Relaxed structures: Zn0.3125Cd0.6875Se/Zn0.25Cd0.125Mg0.625Se on InP(001)

Each layer is strained to the substrate's lattice, and an alloy is one quasirandom cell.

Bulk Zn0.25Cd0.125Mg0.625Se, strained in its (001) plane (2 Cd, 10 Mg, 16 Se and 4 Zn atoms), relaxed in r2SCAN+rVV10:
32
Lattice="8.3226 0 0 0 8.3226 0 0 0 11.7539" pbc="T T T"
Zn 4.183 0.019 0.739
Zn 8.295 0.021 0.728
Cd 4.193 4.153 0.738
Mg 8.306 4.157 0.758
Se 2.078 8.277 2.047
Se 6.237 0.064 2.148
Se 2.042 4.214 2.231
Se 6.284 4.101 2.327
Cd 2.088 2.022 3.673
Zn 6.22 2.033 3.662
Mg 2.094 6.299 3.672
Mg 6.237 6.292 3.667
Se 8.204 2.075 5.123
Se 0.004 6.241 5.129
Se 4.265 2.009 5.176
Se 4.166 6.296 5.18
Mg 4.169 4.157 6.627
Mg 8.311 4.16 6.618
Zn 4.188 8.31 6.595
Mg 8.314 8.32 6.579
Se 2.139 0.003 7.987
Se 6.198 8.313 8.017
Se 2.075 4.158 8.113
Se 6.242 4.164 8.131
Mg 2.076 2.03 9.547
Mg 6.243 2.032 9.547
Mg 2.078 6.293 9.56
Mg 6.242 6.287 9.56
Se 4.161 1.973 11.019
Se 4.17 6.357 11.039
Se 8.319 2.026 11.054
Se 8.309 6.308 11.073

A superlattice of the two layers (19 Cd, 13 Mg, 48 Se and 16 Zn atoms), relaxed in r2SCAN:
96
Lattice="8.3226 0 0 0 8.3226 0 0 0 35.8768" pbc="T T T"
Zn 4.216 0.031 0.712
Zn 8.269 0.025 0.737
Cd 4.218 4.149 0.665
Zn 8.256 4.138 0.698
Se 2.09 0.028 1.989
Se 1.974 4.156 2.051
Se 6.235 0.089 2.17
Se 6.338 4.067 2.242
Cd 2.063 6.272 3.615
Cd 2.076 2.072 3.655
Zn 6.265 2.058 3.67
Cd 6.251 6.259 3.729
Se 4.268 2.081 5.132
Se 8.229 2.066 5.155
Se 0.042 6.238 5.302
Se 4.113 6.239 5.278
Cd 0.018 0.041 6.84
Cd 4.132 0.049 6.832
Cd 0.024 4.101 6.846
Cd 4.136 4.108 6.839
Se 6.242 0 8.406
Se 6.241 4.156 8.423
Se 2.068 0.11 8.505
Se 2.081 4.031 8.525
Zn 2.058 2.058 10.01
Cd 6.27 2.069 10.025
Cd 2.055 6.241 10.007
Cd 6.271 6.248 10.013
Se 4.052 1.981 11.456
Se 0.113 2.093 11.547
Se 4.171 6.328 11.59
Se 8.316 6.217 11.68
Zn 0.015 0.033 12.936
Zn 4.154 0.034 12.953
Zn 0.016 4.115 13.006
Cd 4.164 4.109 13.016
Se 6.255 0.123 14.301
Se 2.076 8.322 14.287
Se 6.364 4.02 14.49
Se 1.971 4.165 14.473
Zn 6.278 1.998 15.912
Cd 6.281 6.299 15.852
Cd 2.043 2.011 15.982
Cd 2.033 6.315 15.996
Se 4.289 1.963 17.378
Se 8.189 1.997 17.479
Se 4.205 6.356 17.485
Se 8.264 6.302 17.6
Zn 4.215 0.032 18.915
Cd 4.218 4.126 18.898
Mg 8.26 4.115 18.946
Zn 8.262 0.027 18.956
Se 2.092 8.308 20.219
Se 6.224 0.068 20.393
Se 2.041 4.207 20.376
Se 6.272 4.1 20.551
Mg 2.098 6.301 21.831
Cd 2.094 2.043 21.876
Zn 6.221 2.043 21.899
Mg 6.233 6.287 21.894
Se 8.218 2.077 23.349
Se 0.022 6.253 23.328
Se 4.259 2.019 23.403
Se 4.149 6.304 23.384
Mg 4.175 4.172 24.838
Mg 8.314 4.173 24.825
Zn 4.185 8.314 24.82
Mg 8.32 8.319 24.811
Se 2.143 0.01 26.228
Se 2.082 4.167 26.326
Se 6.245 4.17 26.346
Se 6.199 8.317 26.251
Mg 6.237 2.046 27.784
Mg 2.094 2.05 27.779
Mg 2.093 6.288 27.789
Mg 6.238 6.281 27.792
Se 0.006 2.033 29.272
Se 4.164 1.99 29.281
Se 8.317 6.3 29.283
Se 4.174 6.356 29.288
Zn 8.31 0.015 30.692
Mg 8.309 4.158 30.729
Zn 4.181 0.019 30.752
Cd 4.183 4.168 30.782
Se 6.272 0.049 32.125
Se 2.061 8.264 32.056
Se 6.316 4.105 32.334
Se 2.01 4.245 32.263
Zn 6.275 2.012 33.642
Cd 2.036 2.025 33.674
Mg 2.036 6.317 33.74
Mg 6.274 6.297 33.673
Se 4.278 1.958 35.072
Se 4.185 6.381 35.125
Se 8.194 2.059 35.201
Se 8.28 6.264 35.262
